Relaxed structures from a DFT study of these cases:
- tris(dimethylamino)silane adsorbed on a full inhibitor layer of (dimethylamino)trimethylsilane (bound by SiMe3(NMe2) + H* → SiC3H9* + C2H7N; 2.8 per nm²) on amorphous SiO2 with 4.1 OH per nm²
- the reaction O-H* + SiH(NMe2)3 → O-SiH(NMe2)2* + HNMe2 (SiH(NMe2)3 = tris(dimethylamino)silane) at a full inhibitor layer of (dimethylamino)trimethylsilane (bound by SiMe3(NMe2) + H* → SiC3H9* + C2H7N; 2.8 per nm²) on amorphous SiO2 with 4.1 OH per nm²
- the reaction O-[C3H9Si]* + SiH(NMe2)3 → O-SiH(NMe2)2* + [C3H9Si]NMe2 (SiH(NMe2)3 = tris(dimethylamino)silane) at a full inhibitor layer of (dimethylamino)trimethylsilane (bound by SiMe3(NMe2) + H* → SiC3H9* + C2H7N; 2.8 per nm²) on amorphous SiO2 with 4.1 OH per nm²
- tris(dimethylamino)silane adsorbed on a full inhibitor layer of (dimethylamino)trimethylsilane (bound by SiMe3(NMe2) + H* → SiC3H9* + C2H7N; 2.8 per nm²), less one molecule per cell, on amorphous SiO2 with 4.1 OH per nm²
- the reaction O-H* + SiH(NMe2)3 → O-SiH(NMe2)2* + HNMe2 (SiH(NMe2)3 = tris(dimethylamino)silane) at a full inhibitor layer of (dimethylamino)trimethylsilane (bound by SiMe3(NMe2) + H* → SiC3H9* + C2H7N; 2.8 per nm²), less one molecule per cell, on amorphous SiO2 with 4.1 OH per nm²
- the reaction O-[C3H9Si]* + SiH(NMe2)3 → O-SiH(NMe2)2* + [C3H9Si]NMe2 (SiH(NMe2)3 = tris(dimethylamino)silane) at a full inhibitor layer of (dimethylamino)trimethylsilane (bound by SiMe3(NMe2) + H* → SiC3H9* + C2H7N; 2.8 per nm²), less one molecule per cell, on amorphous SiO2 with 4.1 OH per nm²

They can include metastable forms and reference structures, such as a clean host or a free molecule. Learned potentials proposed many of the starting structures, and made any amorphous part.

A slab (C15H55N3O60Si33), relaxed in r2SCAN+rVV10 with the first 34 atoms held:
166
Lattice="12.0481 0 0 -0.1842 12.0409 0 0 0 32.5" pbc="T T F"
H 6.495 8.504 6
H 1.397 2.37 6.221
H 5.891 4.253 6.189
H 11.44 11.547 6.236
O 0.269 11.591 6.618
O 0.771 2.226 6.933
O 8.161 3.645 7.092
H 10.633 4.226 7.212
Si 6.606 3.958 7.436
Si 6.571 8.685 7.449
Si 0.771 0.764 7.654
O 7.192 10.182 7.744
H 2.94 4.14 7.884
Si 9.444 3.98 8.027
O 5.941 2.668 8.148
O 7.549 7.546 8.092
O 5.076 8.57 8.086
O 2.237 0.405 8.21
O 6.488 5.182 8.481
O 9.145 0.083 8.704
O 11.695 0.874 8.784
O 9.067 5.368 8.81
O 3.884 10.753 8.875
O 9.703 2.679 8.951
Si 7.654 6.183 8.968
Si 7.948 10.878 9.001
Si 3.326 0.06 9.347
Si 10.2 1.178 9.301
Si 4.285 9.267 9.312
O 8.806 9.659 9.647
O 2.968 8.441 9.835
O 6.863 11.426 10.101
O 5.329 9.28 10.562
O 2.308 11.819 10.685
Si 3.015 4.303 9.327
O 3.049 5.9 9.448
O 4.472 1.159 9.661
Si 5.356 2.515 9.655
O 4.373 3.738 9.993
O 1.795 3.622 10.149
O 7.295 6.451 10.519
Si 2.863 7.018 10.567
O 6.546 2.639 10.752
O 10.337 1.099 10.908
Si 9.214 9.478 11.21
O 1.414 6.774 11.251
O 10.695 10.017 11.492
O 11.737 3.278 11.551
O 4.14 7.037 11.584
O 9.042 3.186 11.746
Si 1.305 3.329 11.668
O 9.009 7.962 11.708
Si 7.114 11.474 11.719
Si 10.453 2.374 11.916
Si 7.671 7.08 11.948
Si 4.97 8.407 11.919
Si 7.6 2.464 11.961
Si 2 0.297 12.131
O 7.894 0.88 12.072
O 8.206 10.368 12.09
O 1.97 1.932 12.199
O 0.319 11.826 12.38
O 6.41 7.968 12.531
O 1.709 4.587 12.643
Si 1.178 6.135 12.729
Si 11.375 10.64 12.823
O 5.918 11.203 12.782
O 3.984 9.257 12.874
O 7.976 5.96 13.063
O 11.715 6.153 13.312
O 2.756 11.635 13.256
O 10.697 1.88 13.424
O 7.064 2.884 13.431
O 0.162 9.389 13.421
O 1.942 7.227 13.679
O 10.288 11.32 13.832
Si 3.354 10.29 13.953
Si 1.125 8.482 14.36
Si 5.933 11.322 14.427
Si 10.205 0.762 14.487
H 4.298 3.412 14.557
Si 8.332 6.173 14.64
O 9.703 7.039 14.731
O 6.08 0.852 14.786
O 8.66 1.161 14.814
Si 7.252 1.957 14.767
H 5.121 4.965 14.759
Si 11.234 6.533 14.845
H 6.628 7.588 14.842
O 2.256 9.517 14.871
H 1.856 1.759 14.977
O 4.528 10.724 14.957
H 0.778 3.159 15.147
O 7.138 10.554 15.152
C 4.562 4.186 15.283
O 8.69 4.806 15.418
O 7.1 6.936 15.371
O 0.132 7.746 15.41
H 3.629 4.629 15.641
C 1.336 2.398 15.696
H 8.008 4.176 15.736
O 11.379 5.263 15.828
O 11.015 0.836 15.855
H 10.546 4.769 15.9
O 7.006 2.915 16.052
H 9.379 8.731 16.243
H 2.094 2.921 16.281
H 2.762 6.715 16.424
H 10.064 10.352 16.388
Si 5.542 3.487 16.7
H 1.313 11.332 16.733
H 4.457 1.251 16.827
Si 0.208 1.412 16.791
C 9.317 9.667 16.795
Si 7.615 10.388 16.758
H 4.445 7.023 16.88
H 3.235 8.306 17.04
C 3.401 7.225 17.15
H 6.396 8.28 17.241
H 8.628 0.64 17.325
H 6.876 0.534 17.526
C 4.636 2.081 17.515
H 6.548 5.604 17.5
H 5.367 9.692 17.522
C 0.892 11.973 17.513
C 6.382 9.3 17.623
C 7.629 12.031 17.642
H 10.953 3.298 17.721
H 1.532 4.897 17.729
H -0.129 8.789 17.76
H 9.588 9.464 17.836
H 3.662 2.442 17.854
C 6.016 4.765 17.952
C 11.487 2.44 18.136
H 10.386 6.775 18.052
H 0.202 11.366 18.106
H 1.897 0.239 18.167
H 5.166 1.704 18.392
H 5.104 5.158 18.415
N 3.101 6.758 18.489
H 1.446 8.741 18.562
H 10.776 1.847 18.717
H 6.643 4.337 18.738
C 0.402 8.44 18.653
H 6.615 9.259 18.691
H 7.755 11.832 18.711
H 0.194 2.835 18.821
Si 1.627 5.929 18.796
N 0.3 7.007 18.804
C 10.991 6.527 18.935
H 10.986 5.441 19.051
H 4.924 7.312 19.38
H 2.726 3.497 19.492
C 3.845 7.44 19.525
H 3.649 8.524 19.54
H -0.025 8.963 19.522
H 10.49 6.962 19.812
N 1.646 5.093 20.295
C 2.453 3.908 20.466
H 3.581 7.033 20.502
H 1.905 3.132 21.017
H 3.385 4.109 21.016
H 0.569 6.541 21.343
C 1.153 5.641 21.538
H 0.511 4.919 22.06
H 1.97 5.906 22.227

A slab (C9H36O60Si32), relaxed in r2SCAN+rVV10 with the first 34 atoms held:
137
Lattice="12.0481 0 0 -0.1842 12.0409 0 0 0 27.5" pbc="T T F"
H 6.495 8.504 6
H 1.397 2.37 6.221
H 5.891 4.253 6.189
H 11.44 11.547 6.235
O 0.269 11.591 6.618
O 0.771 2.226 6.933
O 8.161 3.645 7.092
H 10.633 4.226 7.212
Si 6.606 3.958 7.436
Si 6.571 8.685 7.449
Si 0.771 0.764 7.654
O 7.192 10.182 7.743
H 2.94 4.14 7.884
Si 9.444 3.98 8.027
O 5.941 2.668 8.148
O 7.549 7.546 8.092
O 5.076 8.57 8.086
O 2.237 0.405 8.21
O 6.488 5.182 8.481
O 9.145 0.083 8.704
O 11.695 0.874 8.784
O 9.067 5.368 8.81
O 3.884 10.753 8.875
O 9.703 2.679 8.951
Si 7.654 6.183 8.968
Si 7.948 10.878 9
Si 3.326 0.06 9.347
Si 10.2 1.178 9.301
Si 4.285 9.267 9.312
O 8.806 9.659 9.647
O 2.968 8.441 9.835
O 6.863 11.426 10.101
O 5.329 9.28 10.562
O 2.308 11.819 10.685
Si 3.013 4.302 9.327
O 3.041 5.898 9.452
O 4.472 1.16 9.661
Si 5.356 2.515 9.656
O 4.373 3.74 9.991
O 1.796 3.616 10.149
O 7.29 6.453 10.516
Si 2.86 7.019 10.569
O 6.542 2.639 10.758
O 10.337 1.1 10.907
Si 9.212 9.48 11.212
O 1.414 6.774 11.259
O 10.693 10.014 11.502
O 11.738 3.276 11.556
O 4.139 7.038 11.584
O 9.041 3.187 11.745
Si 1.306 3.326 11.669
O 9.007 7.962 11.704
Si 7.114 11.476 11.719
Si 10.451 2.374 11.916
Si 7.671 7.078 11.943
Si 4.971 8.406 11.919
Si 7.6 2.464 11.965
Si 1.994 0.294 12.13
O 7.898 0.88 12.072
O 8.203 10.369 12.091
O 1.97 1.929 12.201
O 0.31 11.831 12.373
O 6.41 7.962 12.531
O 1.717 4.582 12.642
Si 1.185 6.129 12.737
Si 11.379 10.64 12.828
O 5.916 11.215 12.782
O 3.991 9.257 12.878
O 7.987 5.951 13.045
O 11.727 6.134 13.333
O 2.741 11.623 13.256
O 10.69 1.878 13.424
O 7.069 2.878 13.44
O 0.182 9.395 13.418
O 1.946 7.224 13.684
O 10.298 11.317 13.847
Si 3.353 10.287 13.956
Si 1.133 8.482 14.363
Si 5.928 11.325 14.427
Si 10.209 0.762 14.493
Si 8.353 6.158 14.62
H 4.244 3.527 14.673
O 9.714 7.035 14.718
O 6.084 0.853 14.804
O 8.664 1.152 14.828
Si 7.258 1.953 14.776
H 5.197 5.011 14.788
H 6.629 7.543 14.816
H 1.893 1.8 14.941
Si 11.245 6.539 14.86
O 2.269 9.505 14.882
O 4.519 10.74 14.957
O 7.122 10.535 15.147
H 0.813 3.187 15.176
C 4.609 4.292 15.363
O 8.726 4.788 15.385
O 7.116 6.909 15.354
O 0.134 7.759 15.415
C 1.375 2.404 15.69
H 8.047 4.161 15.712
H 3.736 4.82 15.757
O 11.024 0.862 15.856
H 10.571 4.776 15.925
O 11.391 5.292 15.875
O 7.027 2.917 16.058
H 2.138 2.898 16.293
H 9.286 8.624 16.323
H 9.971 10.247 16.384
H 1.332 11.285 16.559
Si 5.613 3.556 16.744
Si 0.263 1.373 16.763
C 9.231 9.583 16.835
Si 7.534 10.318 16.765
H 4.406 1.391 16.938
H 6.188 8.25 17.111
H 8.55 0.559 17.349
C 0.957 11.896 17.384
H 6.795 0.461 17.535
H 6.738 5.641 17.473
H 5.249 9.705 17.482
C 4.678 2.203 17.615
C 6.237 9.243 17.559
C 7.545 11.954 17.663
H 11.134 3.277 17.829
H 9.518 9.428 17.88
H 1.998 0.126 18.006
H 3.755 2.616 18.031
C 6.201 4.826 17.961
H 0.292 11.271 17.985
C 11.619 2.363 18.179
H 5.25 1.788 18.447
H 5.351 5.265 18.49
H 6.463 9.117 18.622
H 10.885 1.78 18.74
H 6.859 4.374 18.707
H 7.662 11.759 18.733
H 0.362 2.661 18.873

A slab (C9H36O60Si32), relaxed in r2SCAN+rVV10 with the first 34 atoms held:
137
Lattice="12.0481 0 0 -0.1842 12.0409 0 0 0 27.5" pbc="T T F"
H 6.495 8.504 6
H 1.397 2.37 6.221
H 5.891 4.253 6.189
H 11.44 11.547 6.235
O 0.269 11.591 6.618
O 0.771 2.226 6.933
O 8.161 3.645 7.092
H 10.633 4.226 7.212
Si 6.606 3.958 7.436
Si 6.571 8.685 7.449
Si 0.771 0.764 7.654
O 7.192 10.182 7.743
H 2.94 4.14 7.884
Si 9.444 3.98 8.027
O 5.941 2.668 8.148
O 7.549 7.546 8.092
O 5.076 8.57 8.086
O 2.237 0.405 8.21
O 6.488 5.182 8.481
O 9.145 0.083 8.704
O 11.695 0.874 8.784
O 9.067 5.368 8.81
O 3.884 10.753 8.875
O 9.703 2.679 8.951
Si 7.654 6.183 8.968
Si 7.948 10.878 9
Si 3.326 0.06 9.347
Si 10.2 1.178 9.301
Si 4.285 9.267 9.312
O 8.806 9.659 9.647
O 2.968 8.441 9.835
O 6.863 11.426 10.101
O 5.329 9.28 10.562
O 2.308 11.819 10.685
Si 3.013 4.302 9.327
O 3.041 5.898 9.451
O 4.472 1.16 9.661
Si 5.356 2.515 9.656
O 4.373 3.74 9.99
O 1.795 3.617 10.148
O 7.289 6.453 10.515
Si 2.86 7.019 10.568
O 6.543 2.64 10.757
O 10.337 1.099 10.908
Si 9.212 9.479 11.212
O 1.414 6.775 11.259
O 10.692 10.014 11.502
O 11.738 3.275 11.556
O 4.139 7.037 11.583
O 9.042 3.186 11.746
Si 1.306 3.326 11.669
O 9.007 7.962 11.703
Si 7.114 11.476 11.719
Si 10.452 2.373 11.917
Si 7.671 7.078 11.942
Si 4.971 8.405 11.919
Si 7.6 2.465 11.965
Si 1.995 0.294 12.13
O 7.898 0.881 12.069
O 8.203 10.369 12.091
O 1.971 1.929 12.199
O 0.311 11.831 12.373
O 6.41 7.963 12.53
O 1.716 4.582 12.642
Si 1.184 6.129 12.736
Si 11.379 10.64 12.828
O 5.916 11.217 12.783
O 3.991 9.256 12.877
O 7.984 5.951 13.046
O 11.726 6.135 13.332
O 2.742 11.622 13.255
O 10.692 1.877 13.425
O 7.066 2.878 13.439
O 0.182 9.395 13.418
O 1.946 7.222 13.684
O 10.3 11.317 13.849
Si 3.353 10.286 13.955
Si 1.133 8.48 14.363
Si 5.927 11.327 14.428
Si 10.207 0.763 14.494
Si 8.348 6.165 14.621
H 4.226 3.497 14.686
O 9.713 7.038 14.715
O 6.08 0.855 14.806
O 8.66 1.151 14.82
Si 7.256 1.953 14.775
H 5.198 4.972 14.762
H 6.637 7.567 14.808
H 1.852 1.803 14.915
Si 11.242 6.539 14.858
O 2.272 9.501 14.881
O 4.52 10.737 14.956
O 7.123 10.539 15.147
H 0.808 3.201 15.231
O 7.114 6.927 15.348
C 4.604 4.274 15.356
O 8.716 4.8 15.394
O 0.135 7.757 15.415
C 1.369 2.39 15.7
H 8.039 4.166 15.714
H 3.739 4.82 15.742
O 11.011 0.864 15.863
H 10.563 4.781 15.929
O 11.386 5.291 15.872
O 7.027 2.919 16.058
H 2.16 2.847 16.297
H 9.29 8.624 16.321
H 9.973 10.248 16.37
H 1.314 11.252 16.505
Si 5.612 3.556 16.744
Si 0.265 1.344 16.767
C 9.236 9.585 16.829
Si 7.54 10.322 16.765
H 4.413 1.389 16.96
H 6.186 8.26 17.113
H 8.562 0.562 17.348
C 0.953 11.849 17.346
H 6.713 5.661 17.448
H 6.807 0.464 17.541
H 5.259 9.718 17.497
C 4.69 2.205 17.63
C 6.244 9.25 17.564
C 7.557 11.956 17.663
H 11.168 3.238 17.878
C 6.195 4.842 17.947
H 9.529 9.436 17.872
H 0.29 11.217 17.942
H 2.003 0.06 17.965
H 3.771 2.617 18.057
C 11.644 2.312 18.207
H 5.275 1.795 18.456
H 5.344 5.27 18.482
H 6.478 9.118 18.624
H 6.868 4.404 18.689
H 7.68 11.759 18.732
H 10.907 1.727 18.761
H 0.395 2.586 18.901

A slab (C15H55N3O60Si33), relaxed in r2SCAN+rVV10 with the first 34 atoms held:
166
Lattice="12.0481 0 0 -0.1842 12.0409 0 0 0 32.5" pbc="T T F"
H 6.495 8.504 6
H 1.397 2.37 6.221
H 5.891 4.253 6.189
H 11.44 11.547 6.236
O 0.269 11.591 6.618
O 0.771 2.226 6.933
O 8.161 3.645 7.092
H 10.633 4.226 7.212
Si 6.606 3.958 7.436
Si 6.571 8.685 7.449
Si 0.771 0.764 7.654
O 7.192 10.182 7.744
H 2.94 4.14 7.884
Si 9.444 3.98 8.027
O 5.941 2.668 8.148
O 7.549 7.546 8.092
O 5.076 8.57 8.086
O 2.237 0.405 8.21
O 6.488 5.182 8.481
O 9.145 0.083 8.704
O 11.695 0.874 8.784
O 9.067 5.368 8.81
O 3.884 10.753 8.875
O 9.703 2.679 8.951
Si 7.654 6.183 8.968
Si 7.948 10.878 9.001
Si 3.326 0.06 9.347
Si 10.2 1.178 9.301
Si 4.285 9.267 9.312
O 8.806 9.659 9.647
O 2.968 8.441 9.835
O 6.863 11.426 10.101
O 5.329 9.28 10.562
O 2.308 11.819 10.685
Si 3.01 4.303 9.327
O 3.037 5.899 9.45
O 4.473 1.16 9.662
Si 5.355 2.516 9.657
O 4.37 3.739 9.991
O 1.79 3.619 10.149
O 7.307 6.46 10.517
Si 2.853 7.018 10.569
O 6.542 2.641 10.763
O 10.323 1.098 10.91
Si 9.214 9.493 11.212
O 1.403 6.773 11.252
O 10.678 10.077 11.481
O 11.746 3.248 11.57
O 4.138 7.03 11.578
Si 1.313 3.329 11.674
O 9.025 7.977 11.716
Si 7.108 11.471 11.718
O 9.041 3.177 11.763
Si 10.451 2.361 11.934
Si 7.694 7.079 11.946
Si 4.977 8.394 11.914
Si 7.597 2.462 11.973
Si 2.001 0.318 12.12
O 7.879 0.876 12.088
O 8.2 10.37 12.099
O 2.014 1.95 12.208
O 0.294 11.916 12.352
O 6.417 7.947 12.53
O 1.714 4.59 12.64
Si 1.152 6.126 12.729
Si 11.394 10.695 12.793
O 5.909 11.187 12.774
O 3.996 9.24 12.877
O 8.028 5.943 13.034
O 2.738 11.611 13.226
O 11.694 6.118 13.321
O 0.261 9.461 13.291
O 10.678 1.871 13.447
O 7.061 2.871 13.451
O 1.911 7.225 13.675
Si 3.339 10.278 13.935
O 10.343 11.325 13.882
Si 1.107 8.516 14.3
Si 5.91 11.297 14.414
Si 10.214 0.769 14.534
Si 8.344 6.076 14.627
O 6.084 0.821 14.787
Si 7.246 1.931 14.776
H 4.037 2.811 14.803
H 4.625 4.481 14.817
O 9.718 6.893 14.84
H 6.593 7.44 14.779
O 8.66 1.149 14.855
Si 11.293 6.497 14.889
O 2.255 9.507 14.862
O 4.495 10.738 14.943
H 1.848 0.628 15.147
O 7.08 10.498 15.173
O 7.064 6.804 15.329
O 0.019 7.885 15.299
C 4.244 3.67 15.445
O 8.628 4.681 15.383
H 7.889 4.118 15.697
O 10.995 0.903 15.925
H 3.291 4 15.869
O 11.696 5.336 15.881
H 11.569 10.073 15.991
O 6.938 2.864 16.073
H 2.067 6.289 16.113
C 1.778 0.865 16.21
H 1.903 1.944 16.315
H 9.489 9.154 16.343
H 2.613 0.367 16.707
Si 5.452 3.259 16.793
H 9.987 4.717 16.76
Si 7.319 10.259 16.819
Si 0.154 0.298 16.906
H 0.9 3.746 16.909
H 8.279 8.015 16.919
C -0.136 10.488 16.936
H 2.122 7.85 16.953
C 2.082 6.763 17.094
H 5.389 8.722 17.053
C 8.67 9.02 17.05
H 4.85 0.903 17.238
H 0.837 10.044 17.158
H 9.005 0.124 17.345
H 6.142 5.591 17.284
H 7.324 0.636 17.463
Si 0.146 4.845 17.56
H 3.025 6.472 17.59
C 5.741 9.615 17.575
H 4.932 10.347 17.559
H 10.034 2.613 17.651
H 11.212 10.148 17.701
C 7.822 11.85 17.652
C 4.924 1.813 17.835
N 10.252 4.696 17.751
C 5.787 4.738 17.868
N 0.933 6.37 17.884
H 10.118 6.789 17.918
H 8.563 5.932 18.046
H 8.57 3.491 18.127
H 9.074 9.111 18.062
H 3.943 2.001 18.278
C 9.653 3.438 18.251
C 9.619 5.908 18.321
H 2.224 3.382 18.419
H 4.857 5.039 18.361
C 11.923 0.874 18.647
H 5.924 9.337 18.617
H 5.627 1.635 18.652
H 6.512 4.518 18.655
H 7.84 11.678 18.733
H 11.994 1.957 18.777
H 10.947 0.535 19.007
H 1.084 8.042 19.121
N 0.397 4.057 19.187
C 0.996 6.951 19.205
H 0.633 0.403 19.281
H 9.902 3.267 19.292
C 1.767 3.632 19.38
H 9.707 5.911 19.405
H 1.858 6.602 19.799
H 0.093 6.742 19.775
H 2.395 4.401 19.861
H 1.816 2.735 20.014
H 10.855 4.722 20.411
C 11.837 4.258 20.479
H 11.708 3.298 21.008
H 0.395 4.899 21.14

A slab (C13H48N2O60Si33), relaxed in r2SCAN+rVV10 with the first 34 atoms held:
156
Lattice="12.0481 0 0 -0.1842 12.0409 0 0 0 32.5" pbc="T T F"
H 6.495 8.504 6
H 1.397 2.37 6.221
H 5.891 4.253 6.189
H 11.44 11.547 6.236
O 0.269 11.591 6.618
O 0.771 2.226 6.933
O 8.161 3.645 7.092
H 10.633 4.226 7.212
Si 6.606 3.958 7.436
Si 6.571 8.685 7.449
Si 0.771 0.764 7.654
O 7.192 10.182 7.744
H 2.94 4.14 7.884
Si 9.444 3.98 8.027
O 5.941 2.668 8.148
O 7.549 7.546 8.092
O 5.076 8.57 8.086
O 2.237 0.405 8.21
O 6.488 5.182 8.481
O 9.145 0.083 8.704
O 11.695 0.874 8.784
O 9.067 5.368 8.81
O 3.884 10.753 8.875
O 9.703 2.679 8.951
Si 7.654 6.183 8.968
Si 7.948 10.878 9.001
Si 3.326 0.06 9.347
Si 10.2 1.178 9.301
Si 4.285 9.267 9.312
O 8.806 9.659 9.647
O 2.968 8.441 9.835
O 6.863 11.426 10.101
O 5.329 9.28 10.562
O 2.308 11.819 10.685
Si 3.003 4.308 9.333
O 3 5.901 9.486
O 4.47 1.164 9.663
Si 5.356 2.52 9.66
O 4.37 3.746 9.986
O 1.786 3.62 10.156
O 7.303 6.468 10.515
Si 2.845 7.032 10.599
O 6.538 2.644 10.773
O 10.341 1.101 10.906
Si 9.231 9.484 11.2
O 1.416 6.803 11.339
O 10.717 10.034 11.42
O 11.751 3.269 11.597
O 4.138 7.045 11.597
Si 1.32 3.337 11.685
O 9.032 7.972 11.711
Si 7.126 11.466 11.716
O 9.05 3.177 11.757
Si 10.459 2.362 11.932
Si 7.692 7.087 11.945
Si 4.98 8.41 11.924
Si 7.606 2.456 11.973
Si 2.015 0.326 12.124
O 7.901 0.872 12.066
O 8.229 10.373 12.087
O 2.021 1.957 12.207
O 0.31 11.911 12.336
O 6.421 7.961 12.532
O 1.74 4.59 12.662
Si 11.429 10.659 12.729
Si 1.199 6.127 12.81
O 5.937 11.181 12.783
O 3.989 9.265 12.875
O 8.026 5.948 13.026
O 0.344 9.443 13.196
O 2.76 11.655 13.249
O 10.69 1.834 13.43
O 7.093 2.84 13.463
O 11.761 6.074 13.467
O 1.942 7.226 13.773
O 10.327 11.249 13.778
Si 3.365 10.315 13.944
Si 1.142 8.567 14.297
Si 5.955 11.281 14.427
Si 10.233 0.677 14.464
H 4.351 3.381 14.594
Si 8.389 6.039 14.612
H 5.249 4.899 14.711
O 6.124 0.804 14.807
O 8.695 1.073 14.835
Si 7.302 1.899 14.786
O 9.714 6.957 14.798
Si 11.28 6.633 14.943
H 6.628 7.37 14.874
O 2.267 9.565 14.878
H 1.716 1.879 15.033
O 4.534 10.731 14.956
O 7.129 10.459 15.148
H 0.62 3.265 15.178
C 4.66 4.175 15.278
O 8.793 4.634 15.266
O 0.001 8.034 15.298
O 7.129 6.723 15.381
H 3.752 4.679 15.618
C 1.187 2.521 15.743
H 8.126 4.061 15.69
O 11.09 0.679 15.806
O 7.063 2.837 16.089
O 11.663 5.623 16.135
H 1.938 3.055 16.327
H 9.27 8.529 16.426
H 9.948 10.158 16.431
Si 5.624 3.481 16.711
Si 0.066 1.496 16.816
H 3.248 7.34 16.75
Si 7.497 10.223 16.772
H 4.374 1.336 16.891
C 9.202 9.509 16.895
H 6.236 8.098 17.115
H 1.46 11.652 17.05
H 8.41 0.497 17.348
H 1.516 9.114 17.326
H 10.465 3.233 17.384
H 9.511 5.526 17.401
H 5.2 9.515 17.358
H 6.729 5.565 17.476
C 6.202 9.109 17.521
H 6.668 0.309 17.576
C 4.638 2.153 17.565
Si 0.293 5.838 17.637
H 3.067 5.771 17.556
C 1.036 0.204 17.74
C 2.868 6.839 17.653
C 7.448 11.85 17.681
H 3.706 2.593 17.933
H 1.066 4.595 17.858
C 6.171 4.754 17.946
N 1.452 7.067 17.85
C 11.02 2.482 17.954
H 9.467 9.398 17.951
C 1.132 8.457 18.113
H 0.052 8.594 18.168
H 0.187 11.559 18.271
H 5.165 1.74 18.427
H 10.292 1.817 18.427
C 9.65 5.846 18.432
H 1.71 0.655 18.471
H 5.31 5.195 18.453
H 3.449 7.217 18.504
H 9.011 6.721 18.61
H 6.36 9.037 18.601
H 11.571 2.997 18.742
H 6.803 4.29 18.708
N 11.039 6.161 18.69
H 7.603 11.66 18.748
H 9.296 5.038 19.087
H 1.577 8.785 19.063
C 11.278 6.534 20.07
H 0.288 6.74 20.234
H 10.71 7.435 20.334
H 10.971 5.736 20.76

A slab (C9H36O60Si32), relaxed in r2SCAN+rVV10 with the first 34 atoms held:
137
Lattice="12.0481 0 0 -0.1842 12.0409 0 0 0 27.5" pbc="T T F"
H 6.495 8.504 6
H 1.397 2.37 6.221
H 5.891 4.253 6.189
H 11.44 11.547 6.235
O 0.269 11.591 6.618
O 0.771 2.226 6.933
O 8.161 3.645 7.092
H 10.633 4.226 7.212
Si 6.606 3.958 7.436
Si 6.571 8.685 7.449
Si 0.771 0.764 7.654
O 7.192 10.182 7.743
H 2.94 4.14 7.884
Si 9.444 3.98 8.027
O 5.941 2.668 8.148
O 7.549 7.546 8.092
O 5.076 8.57 8.086
O 2.237 0.405 8.21
O 6.488 5.182 8.481
O 9.145 0.083 8.704
O 11.695 0.874 8.784
O 9.067 5.368 8.81
O 3.884 10.753 8.875
O 9.703 2.679 8.951
Si 7.654 6.183 8.968
Si 7.948 10.878 9
Si 3.326 0.06 9.347
Si 10.2 1.178 9.301
Si 4.285 9.267 9.312
O 8.806 9.659 9.647
O 2.968 8.441 9.835
O 6.863 11.426 10.101
O 5.329 9.28 10.562
O 2.308 11.819 10.685
Si 3.021 4.3 9.328
O 3.047 5.896 9.452
O 4.474 1.16 9.662
Si 5.364 2.512 9.661
O 4.382 3.738 9.994
O 1.803 3.613 10.151
O 7.301 6.465 10.515
Si 2.864 7.019 10.568
O 6.555 2.631 10.769
O 10.331 1.083 10.906
Si 9.197 9.481 11.219
O 1.415 6.769 11.254
O 10.675 10.025 11.508
O 11.744 3.252 11.557
O 4.137 7.037 11.585
Si 1.315 3.318 11.67
O 9.012 7.965 11.724
Si 7.1 11.48 11.713
O 9.057 3.171 11.822
Si 10.472 2.335 11.924
Si 4.975 8.403 11.923
Si 7.591 2.443 11.996
Si 7.667 7.088 11.952
Si 1.992 0.289 12.13
O 7.92 0.869 12.075
O 8.17 10.356 12.093
O 1.977 1.924 12.204
O 0.3 11.838 12.364
O 6.41 7.963 12.526
O 1.71 4.578 12.643
Si 1.182 6.127 12.73
O 5.857 11.277 12.729
Si 11.374 10.644 12.828
O 3.99 9.254 12.879
O 7.985 5.934 13.02
O 11.718 6.13 13.322
O 2.725 11.61 13.258
O 10.706 1.856 13.437
O 0.186 9.403 13.414
O 7.07 2.867 13.468
H 9.3 3.839 13.744
O 1.931 7.221 13.685
O 10.296 11.309 13.856
Si 3.353 10.281 13.958
Si 1.127 8.485 14.363
Si 5.909 11.369 14.375
Si 10.209 0.748 14.518
Si 8.566 5.747 14.518
O 9.271 4.279 14.603
O 6.097 0.872 14.808
Si 7.276 1.981 14.847
O 9.725 6.847 14.834
O 8.675 1.147 14.855
Si 11.303 6.484 14.883
O 2.273 9.495 14.889
O 4.524 10.758 14.945
H 2.011 1.578 15.02
H 4.24 3.606 14.962
O 7.143 10.55 14.983
H 0.997 3.024 15.129
H 5.138 5.115 15.157
O 0.115 7.769 15.411
O 7.421 5.858 15.642
C 1.488 2.242 15.713
C 4.612 4.327 15.696
H 11.067 4.489 15.717
H 9.575 8.982 15.759
O 11.048 0.842 15.867
O 11.639 5.251 15.876
H 7.213 6.719 16.017
H 6.04 8.125 15.98
O 7.057 2.872 16.151
H 3.739 4.768 16.185
H 2.248 2.73 16.326
Si 7.492 10.064 16.538
C 9.282 9.602 16.605
H 9.908 10.498 16.598
H 1.234 11.145 16.659
Si 0.295 1.307 16.788
Si 5.712 3.477 16.938
C 6.323 8.643 16.903
H 4.422 1.34 16.973
H 5.387 9.027 17.315
H 7.94 0.288 17.52
H 9.509 9.049 17.522
C 0.901 11.806 17.463
H 6.72 7.926 17.628
C 4.748 2.075 17.712
C 7.137 11.451 17.723
H 6.09 11.754 17.672
H 11.249 3.301 17.791
H 7.136 5.214 17.982
H 1.963 0.014 18.066
H 0.209 11.244 18.095
C 11.678 2.369 18.164
H 3.856 2.478 18.202
C 6.328 4.566 18.316
H 5.334 1.563 18.477
H 10.9 1.84 18.719
H 5.522 5.189 18.711
H 7.337 11.13 18.749
H 0.422 2.634 18.868
H 6.705 3.954 19.139
